Relaxed point defects in AgLiAl2Zn4O8 (P21/c)

Each is one defect in a periodic cell, named by the atoms that it adds and removes. Nearby atoms may have rearranged, and its site needn't be the most stable one. Unless it was free, the lattice is the bulk crystal's, which may come from another functional.

O in place of one Ag atom (Ag7Al16Li8O65Zn32, charge -2, atomic moments summing to 0.9 μB), loosely relaxed in r2SCAN:
128
Lattice="0 10.4689 0 -0.0532 0 10.8945 13.1617 0 -0.0174" pbc="T T T"
O 1.572 1.538 0.721
O 8.255 1.527 0.657
O 8.287 6.653 0.683
O 1.563 6.797 0.702
Li 1.636 3.623 0.834
Al 11.637 4.294 0.916
O 11.544 6.067 0.947
Li 1.607 8.914 0.859
O 11.525 0.829 0.959
Al 4.784 4.182 0.991
Al 4.794 9.38 1.039
Al 11.59 9.526 0.957
Ag 8.215 4.107 1.105
O 4.833 5.935 1.209
Ag 8.128 9.509 1.172
O 4.867 0.667 1.258
O 13.092 3.721 1.745
Zn 6.595 6.672 1.734
Zn 3.235 1.589 1.84
Zn 9.882 1.62 1.796
Zn 13.097 1.689 1.797
O 6.175 3.512 1.787
O 3.329 3.591 1.788
O 10.317 3.579 1.815
Zn 3.217 6.864 1.789
Zn 9.923 6.884 1.785
Zn 13.101 6.943 1.786
O 3.299 8.854 1.811
O 13.055 8.959 1.773
O 6.099 8.566 1.88
O 10.257 8.833 1.873
Zn 6.476 1.57 1.961
O 7.486 0.292 3.107
O 7.008 5.904 3.518
O 2.834 0.972 3.614
Zn 0.064 4.323 3.627
O 2.852 6.209 3.595
O 9.852 6.18 3.628
O 0.032 1.109 3.686
O 9.835 1.074 3.686
Zn 3.22 4.232 3.658
Zn 10.021 4.182 3.657
O 0.062 6.342 3.661
Zn 6.483 9.233 3.74
Zn 9.793 9.542 3.687
Zn -0.015 9.555 3.665
Zn 3.209 9.553 3.688
Zn 6.52 3.922 3.764
O 6.363 1.904 4.078
O 8.427 3.35 4.237
O 8.252 8.409 4.201
Al 8.167 1.549 4.324
Ag 5.035 6.688 4.376
Al 8.339 6.66 4.391
Al 1.511 1.664 4.502
O 1.596 3.439 4.476
Al 1.516 6.92 4.49
O 1.571 8.691 4.476
Li 11.49 1.067 4.608
Li 11.528 6.283 4.595
O 4.832 9.165 4.746
O 11.51 9.405 4.735
O 4.812 4.206 4.773
O 11.641 4.183 4.753
O 8.232 1.093 6.074
O 1.533 6.332 6.144
O 8.257 6.36 6.139
O 1.51 1.08 6.16
Li 1.589 4.208 6.269
Li 1.567 9.447 6.28
O 11.507 1.809 6.43
Al 11.607 3.578 6.391
Al 4.753 3.669 6.442
O 11.508 7.041 6.411
Al 11.559 8.816 6.383
Ag 8.119 3.662 6.513
Al 4.763 8.912 6.488
Ag 8.101 8.932 6.49
O 4.8 1.952 6.756
O 4.841 7.168 6.764
Zn 6.515 1.124 7.026
Zn 3.187 1.027 7.183
Zn 9.855 0.996 7.169
O 13.059 4.155 7.225
O 3.274 4.262 7.234
Zn 3.185 6.245 7.209
Zn 9.902 6.216 7.225
Zn 13.08 6.178 7.235
Zn 6.562 6.303 7.157
O 13.016 9.385 7.218
O 3.273 9.488 7.235
Zn 13.063 0.935 7.252
O 10.257 4.271 7.285
O 6.109 4.395 7.33
O 10.216 9.498 7.301
O 6.108 9.655 7.34
O 6.935 1.777 8.915
O 2.808 1.633 9.042
O 2.806 6.894 9.035
O 6.954 7.051 8.97
O 0.014 1.529 9.139
O 9.754 1.635 9.054
Zn -0.008 3.548 9.096
Zn 3.144 3.585 9.075
Zn 9.86 3.631 9.102
Zn 6.488 3.685 9.139
O 0.015 6.77 9.123
O 9.77 6.881 9.084
Zn -0.037 8.791 9.101
Zn 3.144 8.851 9.102
Zn 9.849 8.886 9.131
Zn 6.49 8.972 9.158
O 8.205 4.559 9.585
O 8.203 9.791 9.682
Ag 4.944 1.119 9.81
Al 8.265 1.095 9.847
Ag 4.938 6.346 9.76
Al 8.287 6.307 9.848
O 1.552 4.423 9.929
O 1.533 9.651 9.931
Al 1.472 0.955 9.965
Li 11.453 1.585 10.046
Al 1.473 6.197 9.953
Li 11.467 6.832 10.046
O 4.784 3.84 10.149
O 11.523 3.706 10.16
O 11.506 8.932 10.197
O 4.791 9.056 10.187

O in place of one Zn atom (Ag8Al16Li8O65Zn31, charge +2), loosely relaxed in r2SCAN:
128
Lattice="0 10.4689 0 -0.0532 0 10.8945 13.1617 0 -0.0174" pbc="T T T"
O 1.622 1.58 0.677
O 8.494 1.708 0.685
O 1.539 6.779 0.697
O 5.966 0.878 0.819
Li 1.63 3.718 0.8
O 8.273 6.197 0.792
O 11.597 0.818 0.936
Al 4.837 4.245 0.935
Al 11.648 4.338 0.879
Li 1.572 8.886 0.859
Al 11.542 9.511 0.941
Ag 8.268 3.838 0.997
O 11.506 6.098 0.95
O 4.829 6.014 1.116
Al 4.841 9.254 1.094
Ag 7.911 10.159 1.431
O 4.841 0.561 1.655
O 13.074 3.72 1.725
O 6.303 3.762 1.732
Zn 13.146 1.701 1.769
O 3.403 3.635 1.765
O 10.281 3.651 1.782
Zn 6.601 6.653 1.768
Zn 3.16 6.792 1.767
Zn 9.89 6.91 1.778
Zn 13.078 6.922 1.793
O 3.335 8.795 1.841
O 10.06 8.905 1.76
O 12.974 8.916 1.791
Zn 3.129 1.712 1.851
Zn 10.123 1.663 1.86
O 6.275 8.613 1.888
O 7.033 0.689 3.597
O 0.113 1.069 3.638
Zn 6.57 4.106 3.628
Zn 0.034 4.315 3.612
O 6.957 6.075 3.627
O 2.868 6.201 3.609
O 9.799 6.229 3.642
O 2.937 0.997 3.651
O 9.843 0.964 3.651
Zn 9.919 4.248 3.654
Zn 3.213 4.253 3.651
O 0.063 6.32 3.668
Zn 3.182 9.448 3.705
Zn 9.923 9.415 3.679
Zn 0.004 9.522 3.654
Zn 6.558 9.243 3.809
Ag 5.089 1.347 4.12
O 8.278 3.285 4.104
O 8.293 8.518 4.283
Al 8.351 1.541 4.391
O 1.603 3.435 4.431
Ag 4.939 6.683 4.398
Al 1.523 1.67 4.514
Al 8.34 6.762 4.469
Al 1.505 6.896 4.503
O 1.578 8.67 4.487
Li 11.553 1.024 4.601
O 4.89 3.917 4.638
Li 11.519 6.286 4.603
O 11.568 4.141 4.678
O 4.853 9.234 4.781
O 11.548 9.395 4.751
O 8.269 1.282 6.148
O 1.564 1.081 6.155
Li 1.594 4.212 6.237
O 1.559 6.318 6.153
O 8.273 6.412 6.207
Al 11.619 3.58 6.338
Li 1.583 9.408 6.312
O 11.543 1.808 6.382
Al 4.813 3.624 6.38
O 11.512 7.047 6.418
Al 11.583 8.816 6.409
Ag 8.202 3.782 6.451
Al 4.804 8.9 6.528
O 4.895 1.856 6.555
Ag 8.161 8.952 6.628
O 4.885 7.146 6.75
Zn 3.237 1.004 7.14
Zn 13.095 0.944 7.23
Zn 9.943 0.991 7.177
Zn 6.594 1.075 7.175
O 3.336 4.222 7.151
O 13.066 4.165 7.168
O 10.276 4.292 7.238
Zn 3.202 6.234 7.187
Zn 13.088 6.183 7.23
Zn 6.592 6.303 7.231
O 13.036 9.406 7.226
O 6.147 4.364 7.267
Zn 9.945 6.25 7.288
O 3.318 9.485 7.26
O 10.23 9.497 7.337
O 6.16 9.617 7.406
O 2.919 1.627 9.013
O 9.779 1.644 9.024
O 6.875 1.731 9.031
Zn -0.006 3.585 9.046
Zn 9.929 3.634 9.041
Zn 3.13 3.65 9.008
O 2.825 6.892 9.029
O 0.088 1.576 9.096
Zn 6.501 3.665 9.079
O 0.02 6.791 9.107
O 6.938 7.031 9.101
Zn -0.035 8.811 9.104
Zn 3.136 8.855 9.113
O 9.731 6.889 9.155
Zn 9.827 8.902 9.191
Zn 6.544 8.987 9.255
O 8.22 4.486 9.512
Ag 4.889 6.405 9.696
Al 1.51 0.966 9.927
Al 8.322 1.151 9.857
O 1.574 4.437 9.884
Al 1.462 6.21 9.933
Al 8.289 6.207 9.891
O 1.553 9.668 9.942
O 8.217 9.839 9.897
Li 11.507 1.583 10.013
Li 11.476 6.863 10.046
Ag 4.737 1.249 10.055
O 11.539 3.723 10.138
O 4.801 3.751 10.115
O 11.506 8.936 10.185
O 4.79 9.236 10.221

O in place of one Zn atom (Ag8Al16Li8O65Zn31, charge -2), loosely relaxed in r2SCAN:
128
Lattice="0 10.4689 0 -0.0532 0 10.8945 13.1617 0 -0.0174" pbc="T T T"
O 8.604 1.518 0.535
O 1.515 1.639 0.666
O 8.24 6.585 0.673
O 1.519 6.693 0.696
Li 1.597 3.695 0.809
O 4.328 0.463 0.924
Ag 8.35 3.899 0.866
Li 1.604 8.829 0.857
Al 11.611 9.493 0.943
O 11.618 0.794 0.963
Al 4.815 4.122 1.035
Al 11.639 4.293 0.953
O 11.504 6.059 0.959
Al 4.648 9.243 1.004
O 4.857 5.912 1.263
Ag 7.321 0.001 1.363
O 5.672 2.536 1.621
Zn 3.166 1.686 1.75
Zn 6.578 6.796 1.69
Zn 9.861 6.925 1.732
Zn 10.036 1.595 1.818
Zn 13.126 1.714 1.802
O 3.252 3.703 1.785
O 13.105 3.749 1.777
Zn 3.159 6.676 1.772
Zn 13.075 6.896 1.797
O 10.246 8.837 1.817
O 13.069 8.903 1.768
O 10.364 3.557 1.905
O 6.383 3.863 1.931
O 3.24 8.642 1.874
O 6.074 8.712 1.933
O 2.845 0.965 3.579
O 6.979 6.11 3.553
O 2.84 6.168 3.65
O 9.808 6.216 3.615
Zn 0.018 9.52 3.638
Zn 9.884 9.451 3.615
O 7 0.701 3.746
O 9.835 0.982 3.671
O 0.067 1.078 3.677
Zn 3.188 4.227 3.679
Zn 9.915 4.225 3.674
Zn 0.036 4.308 3.657
O 0.055 6.327 3.685
Zn 3.179 9.474 3.651
Zn 6.506 9.314 3.818
Zn 6.605 4.195 3.863
Ag 5.021 1.583 3.951
O 8.287 3.294 4.211
O 8.274 8.531 4.233
Ag 4.952 6.773 4.308
Al 8.337 1.531 4.432
Al 8.349 6.786 4.413
Al 1.521 1.643 4.515
O 1.584 3.415 4.502
Al 1.503 6.896 4.525
O 1.57 8.667 4.509
Li 11.532 0.999 4.594
Li 11.507 6.268 4.583
O 4.858 4.037 4.73
O 11.575 4.178 4.737
O 11.554 9.375 4.716
O 4.785 9.213 4.783
O 8.28 6.394 6.138
O 1.589 1.048 6.159
O 8.315 1.241 6.185
O 1.546 6.291 6.168
Li 1.607 4.182 6.297
Li 1.613 9.434 6.3
O 11.582 1.793 6.365
Al 4.789 3.635 6.45
Al 11.627 3.564 6.373
O 11.531 7.017 6.391
Al 11.61 8.787 6.364
Al 4.762 8.891 6.516
O 4.881 1.891 6.636
Ag 8.179 3.686 6.587
Ag 8.122 8.947 6.581
O 4.848 7.135 6.716
Zn 6.576 1.061 7.128
Zn -0.035 0.917 7.249
Zn 9.985 0.948 7.167
Zn 3.256 1.001 7.249
O 13.073 4.128 7.215
O 3.315 4.211 7.226
Zn 13.085 6.148 7.241
Zn 3.205 6.206 7.232
Zn 9.927 6.217 7.232
Zn 6.579 6.322 7.169
O 13.058 9.364 7.205
O 10.296 4.27 7.283
O 6.131 4.395 7.301
O 3.289 9.464 7.28
O 10.266 9.462 7.273
O 6.109 9.627 7.376
O 7.038 1.818 8.928
O 6.987 7.061 8.947
O 9.894 1.646 8.982
O 2.79 6.87 9.022
O 0.066 1.497 9.104
O 2.885 1.617 9.053
Zn 0.012 3.503 9.092
Zn 3.19 3.539 9.102
Zn 9.931 3.632 9.107
Zn 6.513 3.727 9.132
O 0.009 6.751 9.115
O 9.804 6.867 9.093
Zn 0.01 8.781 9.096
Zn 3.171 8.822 9.138
Zn 9.894 8.865 9.133
Zn 6.511 8.982 9.251
O 8.247 4.573 9.498
O 8.259 9.798 9.523
Al 8.427 1.061 9.76
Ag 4.958 6.288 9.772
Al 8.301 6.313 9.835
O 1.571 4.392 9.881
Al 1.467 6.157 9.925
Al 1.536 0.95 9.957
O 1.564 9.637 9.958
Li 11.528 1.548 10.051
Li 11.488 6.822 10.056
Ag 5.455 1.196 10.248
O 11.561 3.69 10.199
O 4.832 3.907 10.154
O 4.812 8.743 10.212
O 11.55 8.919 10.177

O in place of one Zn atom (Ag8Al16Li8O65Zn31, charge +1, atomic moments summing to 0.9 μB), loosely relaxed in r2SCAN:
128
Lattice="0 10.4689 0 -0.0532 0 10.8945 13.1617 0 -0.0174" pbc="T T T"
O 8.555 1.636 0.634
O 1.624 1.578 0.677
O 1.539 6.782 0.698
O 5.995 0.812 0.818
Li 1.627 3.714 0.805
O 8.269 6.289 0.774
O 11.612 0.82 0.934
Al 11.636 4.333 0.898
Li 1.574 8.887 0.856
Al 11.542 9.515 0.931
Ag 8.22 3.813 1.043
Al 4.83 4.245 0.956
O 11.506 6.098 0.955
O 4.83 6.012 1.148
Al 4.838 9.254 1.087
Ag 7.893 10.134 1.421
O 4.84 0.547 1.651
O 13.08 3.727 1.732
Zn 3.153 1.707 1.832
Zn 10.116 1.666 1.845
Zn 13.149 1.706 1.768
O 3.38 3.641 1.768
O 10.286 3.647 1.806
O 6.254 3.716 1.779
Zn 6.609 6.67 1.762
Zn 3.163 6.799 1.771
Zn 9.879 6.922 1.769
Zn 13.077 6.92 1.793
O 3.329 8.798 1.837
O 10.062 8.922 1.755
O 12.974 8.915 1.785
O 6.259 8.619 1.906
O 7.016 0.713 3.646
O 2.922 0.999 3.635
O 9.843 0.978 3.649
O 0.104 1.075 3.639
Zn 6.57 4.11 3.649
Zn 0.03 4.316 3.622
O 6.964 6.071 3.616
O 2.864 6.203 3.612
O 9.807 6.239 3.637
Zn 0.005 9.526 3.647
Zn 3.212 4.257 3.655
Zn 9.916 4.254 3.661
O 0.063 6.324 3.67
Zn 9.915 9.434 3.674
Zn 3.188 9.463 3.7
Zn 6.554 9.279 3.819
Ag 5.08 1.402 4.122
O 8.282 3.295 4.134
O 8.29 8.524 4.248
Al 8.353 1.549 4.405
O 1.6 3.438 4.44
Ag 4.951 6.698 4.382
Al 1.521 1.671 4.508
Al 8.342 6.772 4.455
Al 1.506 6.901 4.504
O 1.579 8.675 4.481
Li 11.549 1.028 4.593
Li 11.517 6.284 4.599
O 4.877 3.93 4.66
O 11.57 4.153 4.695
O 11.55 9.392 4.739
O 4.841 9.245 4.782
O 1.564 1.079 6.149
O 8.284 1.242 6.151
Li 1.597 4.215 6.246
O 1.558 6.322 6.154
O 8.275 6.43 6.191
Li 1.587 9.414 6.305
O 11.553 1.808 6.374
Al 4.805 3.635 6.403
Al 11.618 3.582 6.351
O 11.519 7.042 6.413
Al 11.589 8.811 6.398
Ag 8.18 3.74 6.503
Al 4.795 8.905 6.524
O 4.891 1.868 6.571
Ag 8.141 8.939 6.612
O 4.878 7.152 6.74
Zn 3.235 1.007 7.149
Zn 13.097 0.943 7.232
Zn 9.952 0.979 7.168
Zn 6.601 1.077 7.168
O 3.325 4.229 7.168
O 13.071 4.161 7.18
Zn 3.205 6.243 7.196
Zn 13.088 6.179 7.233
Zn 6.595 6.309 7.214
O 13.042 9.402 7.219
O 10.282 4.29 7.254
O 6.129 4.38 7.292
Zn 9.935 6.24 7.271
O 3.307 9.485 7.26
O 10.238 9.487 7.316
O 6.139 9.63 7.403
O 2.901 1.636 9.012
O 9.804 1.641 9.003
O 6.905 1.743 9.016
Zn 3.14 3.646 9.03
O 2.822 6.895 9.03
O 0.076 1.57 9.101
Zn -0.01 3.582 9.061
Zn 9.919 3.632 9.058
Zn 6.506 3.674 9.1
O 0.018 6.787 9.11
O 9.744 6.872 9.141
O 6.949 7.026 9.07
Zn -0.033 8.809 9.1
Zn 3.146 8.852 9.12
Zn 9.83 8.879 9.16
Zn 6.542 8.972 9.239
O 8.224 4.49 9.542
Ag 4.908 6.371 9.715
Al 8.349 1.121 9.828
O 8.225 9.82 9.798
Al 1.51 0.969 9.925
O 1.571 4.438 9.892
Al 1.466 6.212 9.934
Al 8.291 6.219 9.89
O 1.551 9.669 9.94
Ag 4.787 1.228 9.992
Li 11.502 1.583 10.015
Li 11.473 6.853 10.045
O 4.802 3.782 10.132
O 11.539 3.721 10.153
O 11.506 8.931 10.178
O 4.795 9.175 10.222

O in place of one Zn atom (Ag8Al16Li8O65Zn31, charge -1, atomic moments summing to 0.9 μB), relaxed in r2SCAN:
128
Lattice="0 10.4689 0 -0.0532 0 10.8945 13.1617 0 -0.0174" pbc="T T T"
O 8.583 1.498 0.556
O 1.521 1.639 0.666
O 8.242 6.581 0.675
O 1.525 6.695 0.699
Li 1.586 3.702 0.808
O 4.319 0.476 0.946
O 11.618 0.796 0.949
Ag 8.317 3.898 0.891
Al 11.633 4.294 0.946
Li 1.595 8.826 0.856
Al 11.608 9.494 0.938
Al 4.787 4.146 1.034
O 11.504 6.059 0.953
Al 4.643 9.245 0.998
O 4.862 5.927 1.263
Ag 7.349 10.447 1.356
O 5.652 2.486 1.665
Zn 6.588 6.813 1.681
Zn 9.87 6.931 1.73
Zn 10.056 1.603 1.816
Zn 3.135 1.7 1.772
Zn 13.123 1.713 1.797
O 3.25 3.706 1.796
O 13.093 3.744 1.776
Zn 3.15 6.685 1.783
Zn 13.073 6.894 1.796
O 10.23 8.85 1.807
O 13.061 8.901 1.767
O 10.345 3.563 1.889
O 6.329 3.807 1.931
O 3.247 8.657 1.876
O 6.091 8.747 1.913
O 6.976 6.115 3.538
O 7.02 0.705 3.644
O 2.885 0.991 3.601
O 9.809 6.221 3.612
Zn 9.904 9.446 3.619
Zn 0.018 9.515 3.637
O 9.84 0.98 3.664
O 0.089 1.072 3.67
Zn 3.179 4.242 3.693
Zn 9.922 4.231 3.668
Zn 0.034 4.311 3.655
O 2.852 6.181 3.657
O 0.062 6.328 3.684
Zn 3.173 9.481 3.662
Zn 6.512 9.304 3.827
Zn 6.611 4.214 3.871
Ag 5.062 1.543 4.005
O 8.281 3.294 4.187
O 8.273 8.537 4.223
Ag 4.956 6.78 4.308
Al 8.341 1.534 4.407
Al 8.351 6.79 4.405
Al 1.529 1.65 4.521
O 1.583 3.421 4.502
Al 1.504 6.9 4.53
O 1.575 8.671 4.509
Li 11.545 1.006 4.59
Li 11.511 6.275 4.583
O 4.863 4.011 4.715
O 11.573 4.178 4.733
O 11.558 9.382 4.721
O 4.8 9.248 4.782
O 8.275 6.397 6.129
O 1.591 1.055 6.164
O 8.281 1.23 6.159
O 1.549 6.291 6.171
Li 1.602 4.183 6.3
Li 1.606 9.434 6.303
O 11.572 1.796 6.367
Al 4.788 3.624 6.439
Al 11.623 3.568 6.37
O 11.529 7.023 6.393
Al 11.607 8.793 6.37
Al 4.766 8.894 6.513
O 4.879 1.87 6.595
Ag 8.191 3.689 6.572
Ag 8.132 8.936 6.583
O 4.85 7.134 6.701
Zn 9.968 0.956 7.146
Zn 6.568 1.06 7.144
Zn 13.121 0.921 7.23
O 13.066 4.134 7.214
O 3.322 4.202 7.226
Zn 3.205 6.203 7.228
Zn 9.927 6.224 7.228
Zn 13.083 6.153 7.241
Zn 6.575 6.308 7.153
O 13.054 9.371 7.209
Zn 3.249 0.998 7.251
O 10.288 4.274 7.277
O 6.137 4.374 7.29
O 3.292 9.462 7.273
O 10.257 9.472 7.276
O 6.117 9.623 7.376
O 6.973 7.021 8.948
O 9.865 1.645 8.974
O 6.981 1.791 8.984
O 2.809 6.864 9.029
O 0.095 1.51 9.097
O 2.946 1.596 9.081
Zn 0.014 3.513 9.089
Zn 3.188 3.537 9.101
Zn 9.939 3.635 9.099
Zn 6.514 3.737 9.124
O 0.021 6.755 9.115
O 9.795 6.866 9.091
Zn 0.01 8.785 9.097
Zn 3.163 8.819 9.127
Zn 9.892 8.865 9.135
Zn 6.53 8.941 9.222
O 8.249 4.55 9.527
O 8.248 9.786 9.572
Al 8.419 1.054 9.768
Ag 4.946 6.304 9.785
Al 8.302 6.297 9.838
O 1.58 4.392 9.881
Al 1.473 6.159 9.927
Al 1.554 0.95 9.955
Li 11.537 1.545 10.032
Li 11.491 6.822 10.049
O 1.57 9.638 9.959
O 11.56 3.681 10.194
O 4.841 3.874 10.17
O 4.824 8.805 10.195
O 11.548 8.919 10.173
Ag 5.444 1.21 10.345

O in place of one Al atom (Ag8Al15Li8O65Zn32, charge +1), loosely relaxed in r2SCAN:
128
Lattice="0 10.4689 0 -0.0532 0 10.8945 13.1617 0 -0.0174" pbc="T T T"
O 8.269 1.424 0.685
O 1.584 1.525 0.717
O 8.277 6.623 0.654
O 1.571 6.791 0.697
Li 1.622 3.648 0.836
Li 1.621 8.896 0.845
Al 11.651 4.261 0.929
O 11.558 6.029 0.937
Al 11.616 9.496 0.94
O 11.538 0.799 1.001
Al 4.78 4.171 1.008
Ag 8.201 4.161 1.137
Al 4.821 9.399 1.054
Ag 8.195 9.359 1.084
O 4.853 5.922 1.228
O 4.907 0.676 1.346
Zn 6.576 6.744 1.638
Zn 6.609 1.555 1.676
Zn 9.913 1.626 1.699
Zn 9.941 6.813 1.721
Zn 3.219 1.591 1.798
Zn 13.124 1.671 1.801
O 3.326 3.586 1.796
O 10.296 3.552 1.831
O 13.087 3.689 1.778
Zn 3.207 6.835 1.763
Zn 13.113 6.912 1.786
O 3.34 8.831 1.813
O 10.269 8.76 1.818
O 13.068 8.928 1.766
O 6.156 3.45 1.853
O 6.184 8.658 1.885
O 7.17 0.596 3.388
O 9.585 0.703 3.445
O 6.891 6.118 3.484
O 2.912 0.999 3.645
Zn 10.002 4.21 3.636
Zn 0.041 4.312 3.65
O 2.845 6.186 3.589
O 9.834 6.24 3.604
Zn 0.029 9.53 3.641
O 0.061 1.074 3.683
Zn 3.169 4.225 3.656
Zn 6.455 4.168 3.662
O 0.056 6.328 3.67
Zn 6.568 9.149 3.746
Zn 9.899 9.175 3.686
Zn 3.193 9.509 3.665
O 8.35 1.025 4.163
O 8.243 3.765 4.217
Ag 5.156 1.437 4.345
Ag 4.904 6.752 4.331
Al 8.308 6.601 4.394
O 8.252 8.382 4.393
Al 1.518 1.658 4.515
O 1.579 3.431 4.498
Al 1.509 6.904 4.495
O 1.598 8.675 4.477
Li 11.492 0.973 4.616
Li 11.526 6.292 4.589
O 4.83 3.987 4.723
O 11.577 4.182 4.748
O 4.88 9.316 4.741
O 11.535 9.401 4.714
O 8.245 5.998 6.101
O 1.528 1.058 6.159
O 1.543 6.332 6.152
Ag 8.218 3.84 6.266
Li 1.595 4.217 6.291
Li 1.584 9.428 6.296
O 11.52 1.803 6.384
Al 11.61 3.572 6.39
O 11.487 7.063 6.404
Al 11.571 8.838 6.378
Al 4.77 3.664 6.46
Al 4.794 8.953 6.473
Ag 8.152 9.301 6.51
O 8.215 1.878 6.568
O 4.807 1.912 6.67
O 4.876 7.193 6.684
Zn 13.075 0.935 7.246
Zn 3.163 1.016 7.217
Zn 9.896 1.118 7.247
Zn 6.526 1.194 7.248
O 13.046 4.17 7.22
O 3.323 4.293 7.233
Zn 13.084 6.193 7.235
Zn 3.192 6.29 7.205
Zn 6.513 6.269 7.184
O 13.019 9.389 7.213
O 10.245 4.23 7.321
O 6.171 4.328 7.324
Zn 9.965 6.192 7.253
O 3.316 9.49 7.253
O 10.215 9.589 7.253
O 6.151 9.705 7.325
O 6.96 7.04 8.931
O 2.796 1.679 9.031
O 2.843 6.892 9.043
O 0.018 1.528 9.126
O 6.849 1.757 9.121
Zn -0.002 3.547 9.093
Zn 3.144 3.634 9.088
O 0.034 6.785 9.112
O 9.773 6.898 9.06
Zn -0.002 8.798 9.095
Zn 3.171 8.849 9.124
Zn 9.89 8.906 9.099
O 9.775 1.624 9.158
Zn 9.881 3.61 9.161
Zn 6.502 3.688 9.184
Zn 6.494 8.957 9.156
O 8.219 4.546 9.599
O 8.215 9.772 9.612
Ag 4.951 6.331 9.759
Al 8.297 6.302 9.812
Ag 4.814 1.117 9.855
Al 8.273 1.054 9.861
O 1.552 4.43 9.926
Al 1.485 6.202 9.943
O 1.564 9.658 9.925
Al 1.473 0.959 9.953
Li 11.496 6.827 10.036
Li 11.494 1.558 10.065
O 11.541 3.669 10.183
O 4.799 3.842 10.17
O 11.522 8.946 10.169
O 4.834 9.068 10.207

O in place of one Al atom (Ag8Al15Li8O65Zn32, charge -1), loosely relaxed in r2SCAN:
128
Lattice="0 10.4689 0 -0.0532 0 10.8945 13.1617 0 -0.0174" pbc="T T T"
O 1.584 1.54 0.721
O 8.272 1.467 0.667
O 8.284 6.658 0.678
O 1.568 6.793 0.696
Li 1.625 3.666 0.834
Li 1.62 8.89 0.845
Al 11.627 4.285 0.935
O 11.549 6.052 0.943
Al 11.639 9.519 0.931
O 11.582 0.825 0.966
Al 4.808 4.187 1.026
Al 4.788 9.431 1.049
Ag 8.18 4.193 1.148
Ag 8.191 9.401 1.12
O 4.857 5.944 1.204
O 4.867 0.714 1.305
Zn 6.581 1.588 1.604
Zn 9.936 1.644 1.638
Zn 6.572 6.828 1.644
Zn 3.214 1.619 1.811
Zn 13.128 1.704 1.811
O 3.328 3.611 1.788
O 13.084 3.717 1.766
Zn 3.22 6.845 1.752
Zn 9.938 6.895 1.751
Zn 13.102 6.923 1.784
O 3.318 8.848 1.826
O 10.294 8.841 1.828
O 13.085 8.943 1.772
O 6.15 3.477 1.942
O 10.295 3.568 1.868
O 6.15 8.735 1.885
O 7.149 0.666 3.306
O 9.643 0.802 3.42
O 6.769 6.25 3.477
O 2.808 6.176 3.56
O 9.902 6.314 3.598
O 2.922 1.006 3.652
O 0.066 1.083 3.684
Zn 3.178 4.224 3.659
Zn 0.034 4.315 3.65
Zn 6.474 4.286 3.729
Zn 9.983 4.286 3.654
O 0.046 6.336 3.668
Zn 9.891 9.238 3.722
Zn 0.018 9.535 3.65
Zn 3.213 9.514 3.691
Zn 6.577 9.186 3.773
O 8.358 1.345 3.931
O 8.259 8.344 4.09
Ag 5.227 1.468 4.378
Al 8.296 6.497 4.405
Ag 4.824 6.773 4.358
Al 1.526 1.66 4.517
O 1.579 3.43 4.486
O 8.259 4.502 4.478
Al 1.499 6.898 4.495
O 1.597 8.671 4.473
Li 11.488 1.007 4.649
Li 11.522 6.303 4.598
O 4.805 3.957 4.732
O 11.597 4.128 4.734
O 11.547 9.425 4.746
O 4.88 9.338 4.778
Ag 8.205 2.915 5.855
O 1.544 6.307 6.143
O 1.532 1.059 6.158
O 8.248 6.649 6.194
Li 1.59 4.192 6.293
Ag 8.144 9.128 6.303
Li 1.589 9.414 6.285
O 11.529 1.79 6.425
Al 11.58 3.569 6.397
O 11.524 7.024 6.399
Al 11.598 8.793 6.399
Al 4.783 3.661 6.479
Al 4.781 8.901 6.505
O 8.222 1 6.653
O 4.801 1.902 6.702
O 4.856 7.142 6.692
Zn 6.61 6.258 7.145
Zn 3.167 0.993 7.22
O 13.051 4.14 7.214
O 3.302 4.253 7.243
Zn 3.195 6.249 7.204
Zn 9.863 6.185 7.186
Zn 13.072 6.155 7.233
O 13.071 9.365 7.204
O 3.275 9.46 7.24
Zn 13.084 0.916 7.252
Zn 9.99 0.956 7.348
Zn 6.454 1.059 7.331
O 10.235 4.263 7.276
O 6.146 4.373 7.307
O 10.301 9.476 7.344
O 6.074 9.6 7.433
O 2.796 1.663 9.038
O 2.821 6.888 9.034
O 6.935 6.983 9.003
O 0.023 1.529 9.132
O 6.859 1.796 9.139
Zn -0.014 3.556 9.093
Zn 3.178 3.618 9.11
Zn 9.873 3.636 9.073
Zn 6.536 3.724 9.104
O 0.029 6.76 9.113
O 9.782 6.847 9.085
Zn -0.013 8.779 9.089
Zn 3.17 8.842 9.117
Zn 9.865 8.837 9.122
O 9.806 1.648 9.196
Zn 6.525 8.894 9.191
O 8.234 4.527 9.674
Ag 4.918 6.293 9.711
O 8.225 9.773 9.661
Ag 4.846 1.082 9.8
Al 8.284 1.066 9.842
Al 8.306 6.281 9.846
O 1.562 4.421 9.927
Al 1.479 6.193 9.943
O 1.557 9.654 9.933
Al 1.472 0.956 9.962
Li 11.481 6.798 10.027
Li 11.501 1.608 10.068
O 11.532 3.697 10.185
O 4.831 3.814 10.195
O 11.54 8.92 10.184
O 4.805 9.068 10.217
